Relaxed structures from a DFT study of these cases:
- the reaction Zn* + F* + iPrOH(g) → Zn(OiPr)* + HF(g) at a top Zn atom (originally bonded to 4 F and 1 O) on fluorinated wurtzite ZnO(10-10), with 11.9 F per nm²
- the reaction Zn(OiPr)* + F* → Zn vacancy + ZnF(OiPr)(g) at a top Zn atom (originally bonded to 4 F and 1 O) on fluorinated wurtzite ZnO(10-10), with 11.9 F per nm²
- the reaction Zn* + 2 F* → Zn vacancy + ZnF2(g) at a top Zn atom (originally bonded to 4 F and 1 O) on fluorinated wurtzite ZnO(10-10), with 11.9 F per nm²
- the reaction Zn* + 2 F* + iPrOH(g) → Zn vacancy + ZnF(OiPr)(g) + HF(g) at a top Zn atom (originally bonded to 4 F and 1 O) on fluorinated wurtzite ZnO(10-10), with 11.9 F per nm²
- a top Zn atom (originally bonded to 4 F and 1 O) carrying 1 OiPr (the surface has 1 F fewer) on fluorinated wurtzite ZnO(10-10), with 11.9 F per nm²

They can include metastable forms and reference structures, such as a clean host or a free molecule. Learned potentials proposed many of the starting structures, and made any amorphous part.

A slab (C3F31H7O49Zn64), relaxed in r2SCAN+rVV10 with the first 72 atoms held:
154
Lattice="12.232 0 0 -5.4269 10.9622 0 0 0 32.5" pbc="T T F"
F 7.604 2.604 6
F 3.189 5.344 6
F -1.225 8.085 6
F 6.592 10.825 6
F 5.708 0.108 6.566
F 1.293 2.848 6.566
F 9.11 5.589 6.566
F 4.696 8.329 6.566
Zn 0.763 1.065 7.164
Zn 8.58 3.806 7.164
Zn 4.166 6.546 7.164
Zn -0.249 9.287 7.164
Zn 6.806 1.475 7.353
Zn 2.391 4.216 7.353
Zn -2.023 6.957 7.353
Zn 5.794 9.697 7.353
O 2.419 0.333 7.753
O 10.237 3.073 7.753
O 5.822 5.814 7.753
O 1.407 8.554 7.753
F 8.484 0.379 7.923
F 4.069 3.119 7.923
F -0.345 5.86 7.923
F 7.472 8.6 7.923
O 11.643 0.29 8.563
Zn 10.093 1.431 8.645
O 7.228 3.031 8.563
Zn 5.678 4.171 8.645
O 2.813 5.771 8.563
Zn 1.264 6.912 8.645
O -1.601 8.512 8.563
Zn -3.151 9.652 8.645
Zn 3.641 1.34 8.679
Zn -0.774 4.081 8.679
Zn 7.043 6.822 8.679
Zn 2.629 9.562 8.679
F 5.519 0.695 8.988
F 1.105 3.436 8.988
F 8.922 6.176 8.988
F 4.507 8.917 8.988
Zn 12.2 0.006 10.413
Zn 7.785 2.747 10.413
Zn 3.371 5.487 10.413
Zn -1.044 8.228 10.413
O 9.46 1.704 10.505
O 5.045 4.444 10.505
O 0.63 7.185 10.505
O -3.784 9.925 10.505
O 3.331 1.725 10.573
O -1.083 4.466 10.573
O 6.734 7.206 10.573
O 2.319 9.947 10.573
Zn 6.114 0.017 10.766
Zn 1.699 2.757 10.766
Zn -2.716 5.498 10.766
Zn 5.102 8.238 10.766
Zn 9.171 0.023 11.44
Zn 10.832 2.724 11.447
Zn 4.756 2.763 11.44
Zn 0.342 5.504 11.44
Zn 6.417 5.465 11.447
Zn -4.073 8.244 11.44
Zn 2.002 8.205 11.447
Zn -2.412 10.946 11.447
O 0.27 1.677 11.48
O 6.446 1.766 11.519
O 8.087 4.417 11.48
O 2.031 4.507 11.519
O -2.384 7.247 11.519
O 3.673 7.158 11.48
O -0.742 9.898 11.48
O 5.433 9.988 11.519
O 2.485 0.292 13.343
O 8.657 0.388 13.304
Zn 0.8 1.32 13.344
O 10.289 3.029 13.328
O 4.252 3.131 13.308
O 5.893 5.788 13.347
O -0.167 5.881 13.3
Zn 4.205 6.814 13.35
O 1.463 8.513 13.344
O 7.656 8.596 13.315
Zn -0.219 9.549 13.346
Zn 6.982 1.41 13.374
Zn 8.614 4.079 13.357
Zn 2.583 4.16 13.37
Zn -1.859 6.882 13.386
Zn 5.983 9.626 13.375
Zn -0.487 4.107 13.989
Zn 2.895 9.6 14.047
Zn 3.909 1.384 14.057
Zn 7.345 6.841 14.082
O 5.545 0.342 14.213
O 1.149 3.079 14.188
O 4.536 8.571 14.208
O 11.678 0.333 14.336
O 7.249 3.079 14.325
O 2.843 5.824 14.336
O 8.973 5.801 14.266
O -1.573 8.558 14.334
Zn 9.997 1.366 14.406
Zn 5.579 4.12 14.419
Zn 1.157 6.847 14.43
Zn -3.252 9.592 14.425
F 3.303 2.059 15.837
F -1.045 4.72 15.772
F 6.721 7.556 15.841
F 2.306 10.259 15.833
Zn 1.42 2.745 16.09
Zn 4.836 8.212 16.102
Zn 0.43 10.925 16.104
Zn 0.077 0.101 16.201
O 9.426 1.669 16.244
Zn 7.873 2.807 16.177
Zn 9.348 5.385 16.188
Zn 3.456 5.552 16.197
Zn -0.932 8.285 16.182
O 5.003 4.402 16.263
O 0.609 7.133 16.288
O -3.808 9.906 16.274
F -2.56 7.233 16.843
F 6.264 1.742 16.882
F 1.839 4.505 16.904
F 5.279 9.979 16.891
O 0.193 1.769 17.049
O 8.012 4.455 17.053
O 3.641 7.204 17.064
O -0.77 9.927 17.074
Zn 8.009 8.32 17.447
Zn 9.051 0.134 17.476
Zn 4.594 2.839 17.462
Zn 0.144 5.604 17.523
Zn 10.767 2.56 17.58
Zn 6.357 5.189 17.631
Zn 1.984 7.943 17.639
Zn -2.436 10.649 17.649
O -1.211 4.403 18.216
F 3.508 1.468 18.268
F 6.927 6.951 18.268
F 2.539 9.719 18.264
F 9.858 1.302 18.796
F 5.409 3.968 18.814
F 1.068 6.727 18.84
F -3.374 9.406 18.815
H -2.939 6.17 19.264
C -1.581 4.536 19.623
H -1.274 6.673 19.666
H 9.82 3.837 19.779
C -2.065 5.946 19.877
H -0.077 3.121 20.251
H 0.429 4.824 20.344
C -0.407 4.134 20.491
H -2.35 6.069 20.924
H -0.684 4.158 21.546

A slab (C3F31H7O49Zn64), relaxed in r2SCAN+rVV10 with the first 72 atoms held:
154
Lattice="12.232 0 0 -5.4269 10.9622 0 0 0 32.5" pbc="T T F"
F 7.604 2.604 6
F 3.189 5.344 6
F -1.225 8.085 6
F 6.592 10.825 6
F 5.708 0.108 6.566
F 1.293 2.848 6.566
F 9.11 5.589 6.566
F 4.696 8.329 6.566
Zn 0.763 1.065 7.164
Zn 8.58 3.806 7.164
Zn 4.166 6.546 7.164
Zn -0.249 9.287 7.164
Zn 6.806 1.475 7.353
Zn 2.391 4.216 7.353
Zn -2.023 6.957 7.353
Zn 5.794 9.697 7.353
O 2.419 0.333 7.753
O 10.237 3.073 7.753
O 5.822 5.814 7.753
O 1.407 8.554 7.753
F 8.484 0.379 7.923
F 4.069 3.119 7.923
F -0.345 5.86 7.923
F 7.472 8.6 7.923
O 11.643 0.29 8.563
Zn 10.093 1.431 8.645
O 7.228 3.031 8.563
Zn 5.678 4.171 8.645
O 2.813 5.771 8.563
Zn 1.264 6.912 8.645
O -1.601 8.512 8.563
Zn -3.151 9.652 8.645
Zn 3.641 1.34 8.679
Zn -0.774 4.081 8.679
Zn 7.043 6.822 8.679
Zn 2.629 9.562 8.679
F 5.519 0.695 8.988
F 1.105 3.436 8.988
F 8.922 6.176 8.988
F 4.507 8.917 8.988
Zn 12.2 0.006 10.413
Zn 7.785 2.747 10.413
Zn 3.371 5.487 10.413
Zn -1.044 8.228 10.413
O 9.46 1.704 10.505
O 5.045 4.444 10.505
O 0.63 7.185 10.505
O -3.784 9.925 10.505
O 3.331 1.725 10.573
O -1.083 4.466 10.573
O 6.734 7.206 10.573
O 2.319 9.947 10.573
Zn 6.114 0.017 10.766
Zn 1.699 2.757 10.766
Zn -2.716 5.498 10.766
Zn 5.102 8.238 10.766
Zn 9.171 0.023 11.44
Zn 10.832 2.724 11.447
Zn 4.756 2.763 11.44
Zn 0.342 5.504 11.44
Zn 6.417 5.465 11.447
Zn -4.073 8.244 11.44
Zn 2.002 8.205 11.447
Zn -2.412 10.946 11.447
O 0.27 1.677 11.48
O 6.446 1.766 11.519
O 8.087 4.417 11.48
O 2.031 4.507 11.519
O -2.384 7.247 11.519
O 3.673 7.158 11.48
O -0.742 9.898 11.48
O 5.433 9.988 11.519
O 2.483 0.292 13.343
O 8.665 0.39 13.308
Zn 0.798 1.321 13.346
O 10.291 3.03 13.331
O 4.252 3.129 13.308
O 5.891 5.783 13.346
O -0.167 5.875 13.304
Zn 4.206 6.811 13.347
O 1.464 8.517 13.342
O 7.654 8.602 13.313
Zn -0.221 9.549 13.348
Zn 6.986 1.406 13.373
Zn 8.615 4.076 13.354
Zn 2.58 4.154 13.372
Zn -1.851 6.888 13.381
Zn 5.98 9.631 13.377
Zn -0.492 4.107 14.01
Zn 2.899 9.601 14.046
Zn 3.911 1.381 14.056
Zn 7.336 6.848 14.071
O 5.547 0.34 14.213
O 1.146 3.079 14.196
O 8.969 5.812 14.243
O 4.538 8.566 14.209
O 11.678 0.335 14.34
O 7.254 3.075 14.323
O 2.845 5.822 14.33
O -1.572 8.557 14.34
Zn 9.999 1.371 14.423
Zn 5.584 4.114 14.418
Zn 1.164 6.849 14.42
Zn -3.252 9.593 14.426
F 3.304 2.047 15.837
F -1.079 4.706 15.797
F 6.723 7.54 15.842
F 2.31 10.267 15.83
Zn 1.42 2.728 16.097
Zn 4.837 8.198 16.101
Zn 0.431 10.924 16.105
Zn 0.075 0.096 16.208
Zn 7.882 2.801 16.177
Zn 9.316 5.413 16.155
Zn 3.464 5.548 16.187
Zn -0.929 8.28 16.188
O 9.436 1.673 16.265
O 5.005 4.397 16.261
O 0.614 7.128 16.274
O -3.81 9.896 16.275
F 6.269 1.74 16.881
F 1.863 4.489 16.893
F -2.544 7.22 16.886
F 5.281 9.963 16.885
O 8 4.465 17.021
O 0.188 1.761 17.056
O 3.641 7.195 17.067
O -0.773 9.927 17.07
Zn 9.054 0.117 17.466
Zn 4.598 2.836 17.46
Zn 0.169 5.591 17.482
Zn 8.01 8.317 17.457
Zn 10.777 2.56 17.643
Zn 6.355 5.189 17.631
Zn -2.437 10.649 17.649
Zn 1.983 7.927 17.652
F 3.514 1.465 18.268
O -1.096 4.387 18.285
F 6.931 6.947 18.274
F 2.532 9.707 18.257
F 9.888 1.234 18.806
F 5.411 3.965 18.814
F 1.034 6.722 18.835
F -3.384 9.418 18.819
H 8.9 5.131 19.535
C -1.262 4.559 19.728
H 9.155 3.399 19.825
H -0.939 5.582 19.953
H 0.677 3.707 20.149
C 9.507 4.404 20.076
H -0.67 2.55 20.252
C -0.364 3.581 20.455
H 9.356 4.553 21.146
H -0.422 3.736 21.533

A slab (C3F31H7O49Zn64), relaxed in r2SCAN+rVV10 with the first 72 atoms held:
154
Lattice="12.232 0 0 -5.4269 10.9622 0 0 0 32.5" pbc="T T F"
F 7.604 2.604 6
F 3.189 5.344 6
F -1.225 8.085 6
F 6.592 10.825 6
F 5.708 0.108 6.566
F 1.293 2.848 6.566
F 9.11 5.589 6.566
F 4.696 8.329 6.566
Zn 0.763 1.065 7.164
Zn 8.58 3.806 7.164
Zn 4.166 6.546 7.164
Zn -0.249 9.287 7.164
Zn 6.806 1.475 7.353
Zn 2.391 4.216 7.353
Zn -2.023 6.957 7.353
Zn 5.794 9.697 7.353
O 2.419 0.333 7.753
O 10.237 3.073 7.753
O 5.822 5.814 7.753
O 1.407 8.554 7.753
F 8.484 0.379 7.923
F 4.069 3.119 7.923
F -0.345 5.86 7.923
F 7.472 8.6 7.923
O 11.643 0.29 8.563
Zn 10.093 1.431 8.645
O 7.228 3.031 8.563
Zn 5.678 4.171 8.645
O 2.813 5.771 8.563
Zn 1.264 6.912 8.645
O -1.601 8.512 8.563
Zn -3.151 9.652 8.645
Zn 3.641 1.34 8.679
Zn -0.774 4.081 8.679
Zn 7.043 6.822 8.679
Zn 2.629 9.562 8.679
F 5.519 0.695 8.988
F 1.105 3.436 8.988
F 8.922 6.176 8.988
F 4.507 8.917 8.988
Zn 12.2 0.006 10.413
Zn 7.785 2.747 10.413
Zn 3.371 5.487 10.413
Zn -1.044 8.228 10.413
O 9.46 1.704 10.505
O 5.045 4.444 10.505
O 0.63 7.185 10.505
O -3.784 9.925 10.505
O 3.331 1.725 10.573
O -1.083 4.466 10.573
O 6.734 7.206 10.573
O 2.319 9.947 10.573
Zn 6.114 0.017 10.766
Zn 1.699 2.757 10.766
Zn -2.716 5.498 10.766
Zn 5.102 8.238 10.766
Zn 9.171 0.023 11.44
Zn 10.832 2.724 11.447
Zn 4.756 2.763 11.44
Zn 0.342 5.504 11.44
Zn 6.417 5.465 11.447
Zn -4.073 8.244 11.44
Zn 2.002 8.205 11.447
Zn -2.412 10.946 11.447
O 0.27 1.677 11.48
O 6.446 1.766 11.519
O 8.087 4.417 11.48
O 2.031 4.507 11.519
O -2.384 7.247 11.519
O 3.673 7.158 11.48
O -0.742 9.898 11.48
O 5.433 9.988 11.519
O 2.48 0.291 13.341
O 8.666 0.389 13.307
Zn 0.796 1.321 13.344
O 10.3 3.038 13.344
O 4.247 3.129 13.308
Zn 8.615 4.069 13.348
O 5.887 5.776 13.342
O -0.164 5.869 13.307
Zn 4.202 6.809 13.345
O 1.471 8.519 13.34
O 7.653 8.609 13.309
Zn -0.215 9.547 13.349
Zn 6.988 1.408 13.375
Zn 2.569 4.151 13.376
Zn -1.839 6.893 13.378
Zn 5.975 9.628 13.375
Zn 3.915 1.375 14.046
Zn -0.5 4.123 14.057
Zn 7.323 6.856 14.051
Zn 2.901 9.601 14.053
O 5.552 0.341 14.21
O 1.133 3.075 14.204
O 8.96 5.82 14.216
O 4.538 8.562 14.214
O 11.672 0.334 14.334
O 7.263 3.074 14.336
O 2.848 5.819 14.329
O -1.561 8.554 14.344
Zn 9.996 1.371 14.419
Zn 5.583 4.107 14.416
Zn 1.167 6.853 14.426
Zn -3.238 9.583 14.421
F 3.32 2.027 15.833
F -1.085 4.793 15.847
F 6.727 7.514 15.835
F 2.308 10.293 15.827
Zn 1.431 2.685 16.094
Zn 9.262 5.448 16.114
Zn 4.839 8.173 16.104
Zn 0.423 10.93 16.107
Zn 0.076 0.048 16.183
Zn 7.895 2.803 16.192
Zn 3.467 5.538 16.182
Zn -0.91 8.282 16.206
O 9.441 1.656 16.27
O 5.019 4.391 16.262
O 0.623 7.136 16.266
O -3.805 9.869 16.264
F 1.856 4.464 16.831
F 6.277 1.744 16.89
F -2.544 7.222 16.892
F 5.272 9.949 16.874
O 0.243 1.688 17.076
O 8.033 4.46 17.058
O 3.663 7.168 17.091
O -0.802 9.949 17.059
Zn 9.028 0.082 17.455
Zn 4.601 2.84 17.464
Zn 0.186 5.566 17.493
Zn 8.016 8.314 17.469
Zn 6.37 5.187 17.635
Zn -2.461 10.669 17.647
Zn 10.803 2.403 17.651
Zn 1.992 7.857 17.721
F 3.501 1.487 18.273
F -0.929 4.171 18.272
F 6.917 6.955 18.271
F 2.524 9.678 18.253
F 9.863 1.173 18.822
F 5.399 3.984 18.82
F -3.424 9.458 18.822
O 0.952 6.693 18.851
H 3.024 5.024 19.416
H 1.474 4.156 19.583
C 2.122 4.916 20.027
C 1.404 6.248 20.144
H 3.198 7.439 20.138
C 2.288 7.324 20.739
H 0.506 6.125 20.763
H 1.768 8.282 20.773
H 2.43 4.554 21.01
H 2.595 7.062 21.752

A slab (C3F31H7O49Zn64), relaxed in r2SCAN+rVV10 with the first 72 atoms held:
154
Lattice="12.232 0 0 -5.4269 10.9622 0 0 0 32.5" pbc="T T F"
F 7.604 2.604 6
F 3.189 5.344 6
F -1.225 8.085 6
F 6.592 10.825 6
F 5.708 0.108 6.566
F 1.293 2.848 6.566
F 9.11 5.589 6.566
F 4.696 8.329 6.566
Zn 0.763 1.065 7.164
Zn 8.58 3.806 7.164
Zn 4.166 6.546 7.164
Zn -0.249 9.287 7.164
Zn 6.806 1.475 7.353
Zn 2.391 4.216 7.353
Zn -2.023 6.957 7.353
Zn 5.794 9.697 7.353
O 2.419 0.333 7.753
O 10.237 3.073 7.753
O 5.822 5.814 7.753
O 1.407 8.554 7.753
F 8.484 0.379 7.923
F 4.069 3.119 7.923
F -0.345 5.86 7.923
F 7.472 8.6 7.923
O 11.643 0.29 8.563
Zn 10.093 1.431 8.645
O 7.228 3.031 8.563
Zn 5.678 4.171 8.645
O 2.813 5.771 8.563
Zn 1.264 6.912 8.645
O -1.601 8.512 8.563
Zn -3.151 9.652 8.645
Zn 3.641 1.34 8.679
Zn -0.774 4.081 8.679
Zn 7.043 6.822 8.679
Zn 2.629 9.562 8.679
F 5.519 0.695 8.988
F 1.105 3.436 8.988
F 8.922 6.176 8.988
F 4.507 8.917 8.988
Zn 12.2 0.006 10.413
Zn 7.785 2.747 10.413
Zn 3.371 5.487 10.413
Zn -1.044 8.228 10.413
O 9.46 1.704 10.505
O 5.045 4.444 10.505
O 0.63 7.185 10.505
O -3.784 9.925 10.505
O 3.331 1.725 10.573
O -1.083 4.466 10.573
O 6.734 7.206 10.573
O 2.319 9.947 10.573
Zn 6.114 0.017 10.766
Zn 1.699 2.757 10.766
Zn -2.716 5.498 10.766
Zn 5.102 8.238 10.766
Zn 9.171 0.023 11.44
Zn 10.832 2.724 11.447
Zn 4.756 2.763 11.44
Zn 0.342 5.504 11.44
Zn 6.417 5.465 11.447
Zn -4.073 8.244 11.44
Zn 2.002 8.205 11.447
Zn -2.412 10.946 11.447
O 0.27 1.677 11.48
O 6.446 1.766 11.519
O 8.087 4.417 11.48
O 2.031 4.507 11.519
O -2.384 7.247 11.519
O 3.673 7.158 11.48
O -0.742 9.898 11.48
O 5.433 9.988 11.519
O 2.485 0.292 13.343
O 8.657 0.387 13.305
Zn 0.8 1.319 13.344
O 10.289 3.029 13.328
O 4.252 3.132 13.308
O 5.893 5.787 13.347
O -0.167 5.88 13.3
Zn 4.204 6.813 13.349
O 1.463 8.513 13.345
O 7.656 8.598 13.315
Zn -0.219 9.549 13.346
Zn 6.982 1.41 13.374
Zn 8.613 4.078 13.356
Zn 2.581 4.159 13.371
Zn -1.857 6.883 13.386
Zn 5.982 9.626 13.375
Zn -0.488 4.107 13.993
Zn 2.896 9.599 14.047
Zn 3.909 1.384 14.057
Zn 7.343 6.844 14.079
O 5.545 0.342 14.213
O 1.149 3.078 14.189
O 4.537 8.569 14.208
O 11.677 0.333 14.335
O 7.249 3.079 14.326
O 2.843 5.823 14.336
O 8.971 5.803 14.261
O -1.571 8.558 14.336
Zn 9.997 1.365 14.407
Zn 5.579 4.12 14.42
Zn 1.157 6.847 14.43
Zn -3.25 9.592 14.425
F 3.306 2.059 15.837
F -1.05 4.723 15.773
F 6.723 7.555 15.84
F 2.305 10.256 15.834
Zn 1.421 2.744 16.092
Zn 4.837 8.209 16.102
Zn 0.43 10.926 16.103
Zn 0.077 0.098 16.2
O 9.425 1.667 16.245
Zn 7.875 2.806 16.179
Zn 9.342 5.389 16.18
Zn 3.457 5.552 16.196
Zn -0.931 8.285 16.185
O 5.005 4.404 16.265
O 0.608 7.132 16.287
O -3.807 9.904 16.274
F -2.558 7.232 16.846
F 6.264 1.742 16.881
F 1.84 4.504 16.903
F 5.278 9.977 16.891
O 0.193 1.765 17.047
O 8.015 4.455 17.055
O 3.639 7.205 17.063
O -0.77 9.929 17.074
Zn 8.01 8.32 17.45
Zn 9.052 0.131 17.477
Zn 4.596 2.839 17.464
Zn 0.144 5.604 17.523
Zn 10.768 2.556 17.58
Zn 6.359 5.188 17.633
Zn 1.983 7.944 17.638
Zn -2.436 10.65 17.651
O -1.197 4.393 18.222
F 3.505 1.471 18.269
F 6.927 6.951 18.268
F 2.538 9.718 18.265
F 9.86 1.298 18.796
F 5.41 3.967 18.816
F 1.064 6.731 18.84
F -3.374 9.407 18.816
H -2.926 6.15 19.283
C -1.555 4.525 19.632
H -1.262 6.665 19.674
H 9.851 3.822 19.796
C -2.047 5.931 19.891
H -0.045 3.113 20.25
H 0.466 4.814 20.33
C -0.371 4.128 20.489
H -2.325 6.053 20.939
H -0.636 4.157 21.547

A molecule (C3FH7OZn), relaxed in r2SCAN+rVV10:
13
C3FH7OZn
Zn -0.87 0.037 -2.125
F -0.813 0.849 -3.642
O -1.037 -0.88 -0.646
C -0.251 -0.521 0.483
C 1.23 -0.696 0.195
C -0.574 0.888 0.949
H -0.544 -1.229 1.268
H 1.548 0.016 -0.578
H 1.838 -0.511 1.083
H 1.433 -1.705 -0.163
H -1.645 0.997 1.123
H -0.043 1.14 1.869
H -0.273 1.614 0.183
